Relaxed structures: Pnnm RuAs2(101) on Fmmm Cs2P3(111)

3 cells of RuAs2(101) on 2 of Cs2P3(111), with [1-1-1] along [10-1]; the film is strained by +2.0% and −3.8% in the plane and +0.3% along its normal. The learned potential PET-MAD placed the film on the substrate, for up to three pairs of terminations. DFT then relaxed up to 6 Å on each side of the interface, with the rest of the substrate held and the rest of the film rigid, and the same atoms of each slab alone.

The interface (108 As, 32 Cs, 48 P and 54 Ru atoms), relaxed in r2SCAN+rVV10:
242
Lattice="3.2338 8.2317 0 -10.4867 8.2317 0 0 0 60.48" pbc="T T F"
Cs -7.005 10.684 6.984
Cs -0.145 10.684 6.984
P 0 1.278 7.133
P -3.626 9.509 7.133
Cs -8.24 6.579 7.377
Cs -1.38 6.579 7.377
P -0.023 3.247 7.962
P -4.857 7.982 7.975
P 2.003 7.982 7.975
P -3.65 11.478 7.962
P -6.158 8.443 9.619
P 0.702 8.443 9.619
P -1.261 3.701 9.664
P -4.888 11.933 9.664
Cs -4.688 5.139 10.388
Cs -8.315 13.371 10.388
P -2.537 2.178 10.486
P -6.163 10.41 10.486
Cs -9.648 9.187 10.638
Cs -2.788 9.187 10.638
Cs -6.5 7.944 13.245
Cs 0.36 7.944 13.245
P -3.141 6.709 13.368
P -6.767 14.94 13.368
Cs -0.982 3.72 13.481
Cs -4.608 11.951 13.481
P -4.412 5.161 14.141
P -8.038 13.393 14.141
P -10.001 8.658 14.26
P -3.141 8.658 14.26
P -5.683 5.589 15.816
P 1.177 5.589 15.816
P -0.785 0.853 15.936
P -4.412 9.085 15.936
Cs -7.842 10.527 16.595
Cs -0.982 10.527 16.595
P -5.683 7.538 16.708
P 1.177 7.538 16.708
Cs -2.323 6.303 16.832
Cs -5.95 14.534 16.832
Cs -6.108 5.094 19.473
Cs 0.753 5.094 19.473
P -2.748 3.859 19.596
P -6.374 12.091 19.596
Cs -0.589 0.87 19.709
Cs -4.215 9.102 19.709
P -7.646 10.544 20.369
P -0.785 10.544 20.369
P -2.748 5.809 20.488
P -6.374 14.04 20.488
P -8.917 10.971 22.045
P -2.057 10.971 22.045
P -4.019 6.236 22.164
P -7.646 14.467 22.164
Cs -7.449 7.677 22.823
Cs -0.589 7.677 22.823
P -5.29 4.688 22.936
P 1.57 4.688 22.936
Cs -1.931 3.454 23.06
Cs -5.557 11.685 23.06
P -5.724 9.18 25.702
Cs -9.281 10.297 25.655
Cs -2.207 10.486 25.793
Cs -7.199 14.396 25.756
P 1.091 9.031 25.966
Cs -3.527 6.087 26.364
P -6.05 11.173 26.415
P -6.989 7.658 26.529
P -0.428 7.685 26.741
P -2.05 2.732 26.985
P -6.972 11.594 28.308
P -7.756 7.928 28.532
Cs -3.651 12.942 28.511
P -1.179 7.936 28.747
Cs 0.205 4.697 28.952
Cs 2.441 7.843 28.958
Cs -4.605 9.233 29.018
P -8.288 9.976 28.999
P -2.53 2.831 29.087
P -1.121 9.997 29.592
As -1.478 1.865 31.389
As -0.502 7.308 31.405
As -8.527 10.09 31.393
As -6.314 12.78 31.381
As -3.881 7.205 31.564
As -2.906 12.828 31.752
Ru -0.642 9.678 31.938
Ru -10.288 8.401 32.021
Ru -8.584 12.448 32.038
Ru -2.203 5.629 32.06
Ru -6.22 6.944 32.05
Ru -4.647 11.193 32.107
As -3.901 3.858 32.324
As -0.515 3.961 32.348
As 1.744 6.603 32.346
As -6.299 9.376 32.292
As -3.001 9.439 32.317
As -5.371 14.955 32.271
As -5.17 6.576 34.148
As -1.776 6.623 34.138
As 0.474 9.318 34.072
As -9.862 9.364 34.124
As -7.586 12.063 34.128
As -4.209 12.121 34.218
Ru 0.503 3.523 34.584
Ru -3.533 4.874 34.591
Ru -7.58 6.285 34.601
Ru 2.107 7.636 34.562
Ru -1.915 9.013 34.58
Ru -5.964 10.364 34.578
As -1.877 3.212 35.01
As 0.397 5.896 35.033
As -7.665 8.651 35.011
As -4.294 8.716 35.022
As -2.011 11.385 35.035
As -6.719 14.204 35.019
As -6.45 5.911 36.746
As -3.069 5.97 36.743
As -0.798 8.655 36.746
As 2.583 8.714 36.743
As -8.867 11.399 36.746
As -5.486 11.457 36.743
Ru -0.775 2.869 37.196
Ru -4.811 4.24 37.197
Ru 0.84 6.984 37.197
Ru -3.193 8.356 37.196
Ru -7.229 9.728 37.197
Ru -5.611 13.844 37.196
As -3.168 2.57 37.648
As -0.904 5.252 37.648
As -8.973 7.996 37.648
As -5.586 8.058 37.648
As -3.321 10.74 37.648
As -8.004 13.546 37.648
As 0.302 2.528 39.374
As -4.386 5.33 39.37
As -2.115 8.015 39.374
As 1.266 8.074 39.37
As -6.803 10.818 39.37
As -4.533 13.503 39.374
Ru -2.092 2.229 39.823
Ru -0.477 6.345 39.825
Ru -4.51 7.717 39.823
Ru -8.546 9.089 39.825
Ru -2.895 11.833 39.825
Ru -6.928 13.205 39.823
As -2.22 4.613 40.276
As 1.166 4.675 40.276
As -6.903 7.419 40.276
As -4.638 10.101 40.276
As -1.252 10.163 40.276
As -7.056 15.588 40.276
As -1.014 1.888 42.001
As -5.703 4.691 41.998
As -3.432 7.376 42.001
As -0.051 7.435 41.998
As -8.12 10.179 41.998
As -5.85 12.864 42.001
Ru -1.794 5.705 42.453
Ru -5.827 7.077 42.451
Ru -9.863 8.449 42.453
Ru -0.176 9.821 42.451
Ru -4.212 11.193 42.453
Ru -8.245 12.565 42.451
As -3.537 3.973 42.904
As -0.151 4.035 42.903
As 2.114 6.717 42.904
As -8.22 6.779 42.903
As -5.955 9.461 42.904
As -2.569 9.523 42.903
As -4.749 6.737 44.629
As -1.368 6.795 44.626
As -9.437 9.539 44.626
As 0.902 9.48 44.629
As -7.167 12.224 44.629
As -3.786 12.283 44.626
Ru 0.925 3.694 45.078
Ru -3.111 5.066 45.08
Ru -7.144 6.438 45.078
Ru 2.541 7.81 45.08
Ru -1.493 9.182 45.078
Ru -5.529 10.554 45.08
As -1.468 3.396 45.531
As 0.797 6.078 45.531
As -7.272 8.822 45.531
As -3.886 8.884 45.531
As -1.621 11.566 45.531
As -6.303 14.372 45.531
As -0.268 0.668 47.253
As -6.066 6.097 47.256
As -2.685 6.156 47.253
As -0.415 8.841 47.256
As -8.484 11.585 47.256
As -5.103 11.644 47.253
Ru -0.392 3.055 47.706
Ru -4.428 4.426 47.708
Ru 1.224 7.17 47.708
Ru -2.81 8.543 47.706
Ru -6.846 9.914 47.708
Ru -5.227 14.03 47.706
As -2.785 2.757 48.158
As -0.52 5.438 48.159
As -8.589 8.182 48.159
As -5.202 8.244 48.158
As -2.937 10.926 48.159
As -7.62 13.732 48.158
As 0.683 2.682 49.9
As -4.014 5.501 49.893
As -1.735 8.17 49.9
As 1.638 8.245 49.893
As -6.431 10.989 49.893
As -4.153 13.658 49.9
Ru -1.68 2.392 50.303
Ru -0.075 6.523 50.304
Ru -4.098 7.88 50.303
Ru -8.144 9.267 50.304
Ru -2.493 12.011 50.304
Ru -6.516 13.367 50.303
As -1.811 4.777 50.736
As -4.229 10.264 50.736
As -6.646 15.752 50.736
As 1.575 4.847 50.761
As -6.494 7.591 50.761
As -0.843 10.335 50.761
As -0.659 2.013 52.715
As -5.359 4.826 52.675
As -3.077 7.501 52.715
As 0.292 7.57 52.675
As -7.777 10.314 52.675
As -5.495 12.989 52.715
Ru -1.391 5.796 52.815
Ru -5.464 7.268 52.845
Ru -9.46 8.54 52.815
Ru 0.187 10.012 52.845
Ru -3.809 11.284 52.815
Ru -7.882 12.756 52.845
As -3.097 4.123 53.318
As 2.555 6.867 53.318
As -5.514 9.611 53.318
As 0.278 4.215 53.363
As -7.791 6.958 53.363
As -2.14 9.702 53.363

The strained slab of Pnnm RuAs2(101) alone (108 As and 54 Ru atoms), relaxed in r2SCAN+rVV10:
162
Lattice="3.2338 8.2317 0 -10.4867 8.2317 0 0 0 35.84" pbc="T T F"
As -1.286 1.653 6.98
As -3.704 7.141 6.981
As -6.122 12.629 6.981
As -0.338 7.236 7.078
As -8.408 9.979 7.078
As -2.756 12.723 7.079
Ru -2.035 5.558 7.531
Ru -6.031 6.821 7.496
Ru -10.105 8.301 7.531
Ru -0.379 9.565 7.496
Ru -4.453 11.046 7.531
Ru -8.449 12.308 7.496
As -3.723 3.773 7.759
As -0.369 3.838 7.769
As 1.928 6.515 7.759
As -6.141 9.26 7.759
As -2.787 9.326 7.769
As -5.204 14.814 7.769
As -4.991 6.484 9.596
As -1.603 6.542 9.626
As 0.661 9.227 9.596
As -9.672 9.284 9.626
As -7.409 11.971 9.596
As -4.021 12.029 9.626
Ru -3.356 4.793 10.045
Ru 2.295 7.536 10.045
Ru -5.774 10.281 10.045
Ru 0.679 3.443 10.055
Ru -7.39 6.188 10.055
Ru -1.739 8.932 10.056
As -1.696 3.143 10.484
As 0.584 5.817 10.487
As -7.485 8.561 10.487
As -4.113 8.63 10.484
As -1.833 11.306 10.487
As -6.531 14.118 10.484
As -0.475 0.391 12.212
As -6.273 5.821 12.215
As -2.892 5.879 12.212
As -0.622 8.564 12.215
As -8.691 11.308 12.215
As -5.31 11.367 12.212
Ru -0.599 2.778 12.664
Ru -4.635 4.15 12.666
Ru 1.016 6.894 12.666
Ru -3.017 8.266 12.664
Ru -7.053 9.638 12.666
Ru -5.434 13.754 12.664
As -2.992 2.48 13.117
As -0.727 5.162 13.117
As -8.796 7.906 13.117
As -5.41 7.968 13.117
As -3.145 10.649 13.117
As -7.827 13.456 13.117
As 0.479 2.437 14.842
As -4.209 5.24 14.839
As -1.939 7.925 14.842
As 1.442 7.984 14.839
As -6.627 10.728 14.839
As -4.356 13.413 14.842
Ru -1.916 2.139 15.292
Ru -0.301 6.254 15.294
Ru -4.334 7.627 15.292
Ru -8.37 8.998 15.294
Ru -2.718 11.742 15.294
Ru -6.751 13.114 15.292
As -2.044 4.522 15.745
As 1.343 4.584 15.745
As -6.727 7.328 15.745
As -4.462 10.01 15.745
As -1.075 10.072 15.745
As -6.879 15.498 15.745
As -0.838 1.798 17.47
As -5.526 4.6 17.467
As -3.256 7.286 17.47
As 0.125 7.344 17.467
As -7.944 10.088 17.467
As -5.673 12.773 17.47
Ru -1.617 5.615 17.922
Ru -5.651 6.987 17.92
Ru -9.687 8.359 17.922
Ru 0.001 9.731 17.92
Ru -4.035 11.103 17.922
Ru -8.068 12.475 17.92
As -3.361 3.883 18.372
As 0.026 3.945 18.372
As 2.291 6.627 18.372
As -8.043 6.689 18.372
As -5.779 9.371 18.372
As -2.392 9.433 18.372
As -4.573 6.646 20.098
As -1.192 6.705 20.095
As -9.261 9.449 20.095
As 1.079 9.39 20.098
As -6.99 12.134 20.098
As -3.609 12.193 20.095
Ru 1.102 3.604 20.547
Ru -2.934 4.976 20.549
Ru -6.967 6.348 20.547
Ru 2.717 7.719 20.549
Ru -1.316 9.092 20.547
Ru -5.352 10.463 20.549
As -1.291 3.306 21
As 0.974 5.987 21
As -7.096 8.731 21
As -3.709 8.793 21
As -1.444 11.475 21
As -6.127 14.281 21
As -0.091 0.578 22.722
As -5.89 6.007 22.725
As -2.509 6.066 22.722
As -0.238 8.751 22.725
As -8.307 11.495 22.725
As -4.926 11.553 22.722
Ru -0.215 2.964 23.175
Ru -4.251 4.336 23.177
Ru 1.4 7.08 23.177
Ru -2.633 8.452 23.175
Ru -6.669 9.824 23.177
Ru -5.051 13.94 23.175
As -2.608 2.666 23.627
As -0.343 5.348 23.628
As -8.412 8.092 23.628
As -5.026 8.154 23.627
As -2.761 10.836 23.628
As -7.444 13.642 23.627
As 0.859 2.592 25.369
As -3.837 5.411 25.362
As -1.558 8.08 25.369
As 1.814 8.155 25.362
As -6.255 10.899 25.362
As -3.976 13.568 25.369
Ru -1.504 2.301 25.772
Ru 0.101 6.433 25.773
Ru -3.921 7.789 25.772
Ru -7.968 9.177 25.773
Ru -2.316 11.921 25.773
Ru -6.339 13.277 25.772
As -1.635 4.686 26.205
As 1.751 4.756 26.23
As -6.318 7.5 26.23
As -4.052 10.174 26.205
As -0.666 10.244 26.23
As -6.47 15.662 26.205
As -5.183 4.736 28.144
As 0.469 7.48 28.144
As -7.6 10.223 28.144
As -0.483 1.923 28.184
As -2.901 7.41 28.184
As -5.318 12.898 28.184
Ru -1.215 5.706 28.284
Ru -5.287 7.178 28.313
Ru -9.284 8.45 28.284
Ru 0.364 9.922 28.313
Ru -3.632 11.194 28.284
Ru -7.705 12.666 28.313
As -2.92 4.032 28.787
As 0.454 4.124 28.832
As -7.615 6.868 28.832
As -5.338 9.52 28.787
As -1.963 9.612 28.832
As -7.755 15.008 28.787
